Relaxed structures from a DFT study of an SnS-type monolayer of GeS; at +1% biaxial strain

They can include metastable forms, forms that only their symmetry keeps from distorting, and reference structures, such as a clean host or a free molecule. Many lattices were held, and may come from another functional.

A free-standing sheet (2 Ge and 2 S atoms), relaxed in r2SCAN+rVV10:
4
Lattice="4.6419 0 0 0 3.5702 0 0 0 17" pbc="T T F"
S 0.211 0 7.357
Ge 2.532 1.785 7.376
Ge 0.211 0 9.624
S 2.532 1.785 9.643

A free-standing sheet (2 Ge and 2 S atoms), relaxed in r2SCAN+rVV10:
4
Lattice="4.6419 0 0 0 3.5702 0 0 0 17" pbc="T T F"
Ge 2.891 1.785 7.179
S 4.494 0 7.484
S 2.173 1.785 9.475
Ge 0.57 3.57 9.779

A free-standing sheet (2 Ge and 2 S atoms), relaxed in r2SCAN+rVV10:
4
Lattice="4.6419 0 0 0 3.5702 0 0 0 17" pbc="T T F"
Ge 1.915 1.785 7.14
S 0.287 0 7.505
S 2.456 1.785 9.495
Ge 0.828 0 9.86

A free-standing sheet (2 Ge and 2 S atoms), relaxed in r2SCAN+rVV10:
4
Lattice="4.6419 0 0 0 3.5702 0 0 0 17" pbc="T T F"
Ge 2.532 1.973 7.354
S 0.211 3.383 7.396
Ge 0.211 0.188 9.646
S 2.532 1.598 9.604

A free-standing sheet (2 Ge and 2 S atoms), relaxed in r2SCAN+rVV10 while held at one point of the path of reversal:
4
Lattice="4.6419 0 0 0 3.5702 0 0 0 17" pbc="T T F"
Ge 1.913 1.785 7.117
S 0.286 0 7.487
S 2.457 1.785 9.472
Ge 0.83 0 9.841

A free-standing sheet (2 Ge and 2 S atoms), relaxed in r2SCAN:
4
Lattice="4.737 0 0 0 3.5706 0 0 0 17" pbc="T T F"
S 0.215 0 7.355
Ge 2.584 1.785 7.39
Ge 0.215 0 9.61
S 2.584 1.785 9.645

A free-standing sheet (2 Ge and 2 S atoms), relaxed in r2SCAN:
4
Lattice="4.737 0 0 0 3.5706 0 0 0 17" pbc="T T F"
Ge 2.968 1.786 7.179
S 4.568 0 7.495
S 2.2 1.785 9.464
Ge 0.6 3.57 9.779

A free-standing sheet (2 Ge and 2 S atoms), relaxed in r2SCAN:
4
Lattice="4.737 0 0 0 3.5706 0 0 0 17" pbc="T T F"
Ge 1.939 1.785 7.14
S 0.315 0 7.501
S 2.484 1.785 9.499
Ge 0.86 0 9.86

A free-standing sheet (2 Ge and 2 S atoms), relaxed in r2SCAN:
4
Lattice="4.737 0 0 0 3.5706 0 0 0 17" pbc="T T F"
Ge 2.584 2.002 7.367
S 0.215 3.354 7.404
Ge 0.215 0.217 9.633
S 2.584 1.569 9.596

A free-standing sheet (2 Ge and 2 S atoms), relaxed in r2SCAN while held at one point of the path of reversal:
4
Lattice="4.737 0 0 0 3.5706 0 0 0 17" pbc="T T F"
Ge 1.933 1.785 7.115
S 0.312 0 7.485
S 2.487 1.786 9.474
Ge 0.866 3.57 9.843

A free-standing sheet (2 Ge and 2 S atoms), relaxed in PBEsol:
4
Lattice="4.0717 0 0 0 3.7735 0 0 0 17" pbc="T T F"
S 0.185 0 7.32
Ge 2.221 1.887 7.345
Ge 0.185 0 9.655
S 2.221 1.887 9.68

A free-standing sheet (2 Ge and 2 S atoms), relaxed in PBEsol:
4
Lattice="4.0717 0 0 0 3.7735 0 0 0 17" pbc="T T F"
S 4.068 0 7.348
Ge 2.409 1.886 7.267
S 2.032 1.887 9.61
Ge 0.374 0 9.692

A free-standing sheet (2 Ge and 2 S atoms), relaxed in PBEsol:
4
Lattice="4.0717 0 0 0 3.7735 0 0 0 17" pbc="T T F"
S 0.231 0 7.337
Ge 1.996 1.887 7.305
Ge 0.41 0 9.695
S 2.175 1.887 9.663

A free-standing sheet (2 Ge and 2 S atoms), relaxed in PBEsol:
4
Lattice="4.0717 0 0 0 3.7735 0 0 0 17" pbc="T T F"
Ge 2.221 2 7.331
S 0.185 3.66 7.335
Ge 0.185 0.113 9.669
S 2.221 1.774 9.665

A free-standing sheet (2 Ge and 2 S atoms), relaxed in PBEsol while held at one point of the path of reversal:
4
Lattice="4.0717 0 0 0 3.7735 0 0 0 17" pbc="T T F"
S 0.231 0.001 7.317
Ge 1.995 1.887 7.284
S 2.175 1.888 9.642
Ge 0.411 3.772 9.674

A free-standing sheet (2 Ge and 2 S atoms), relaxed in LDA:
4
Lattice="4.0042 0 0 0 3.7521 0 0 0 17" pbc="T T F"
S 0.182 0 7.328
Ge 2.184 1.876 7.343
Ge 0.182 0 9.657
S 2.184 1.876 9.672

A free-standing sheet (2 Ge and 2 S atoms), relaxed in LDA:
4
Lattice="4.0042 0 0 0 3.7521 0 0 0 17" pbc="T T F"
S 0.007 0.001 7.348
Ge 2.358 1.875 7.274
S 2.01 1.876 9.61
Ge 0.357 0 9.684

A free-standing sheet (2 Ge and 2 S atoms), relaxed in LDA:
4
Lattice="4.0042 0 0 0 3.7521 0 0 0 17" pbc="T T F"
S 0.212 0 7.338
Ge 2.015 1.876 7.321
Ge 0.352 0 9.679
S 2.154 1.876 9.662

A free-standing sheet (2 Ge and 2 S atoms), relaxed in LDA:
4
Lattice="4.0042 0 0 0 3.7521 0 0 0 17" pbc="T T F"
Ge 2.184 1.986 7.33
S 0.182 3.642 7.342
Ge 0.182 0.11 9.67
S 2.184 1.766 9.658

A free-standing sheet (2 Ge and 2 S atoms), relaxed in LDA while held at one point of the path of reversal:
4
Lattice="4.0042 0 0 0 3.7521 0 0 0 17" pbc="T T F"
Ge 2.185 1.987 7.309
S 0.182 3.642 7.323
S 2.185 1.765 9.639
Ge 0.181 0.11 9.652
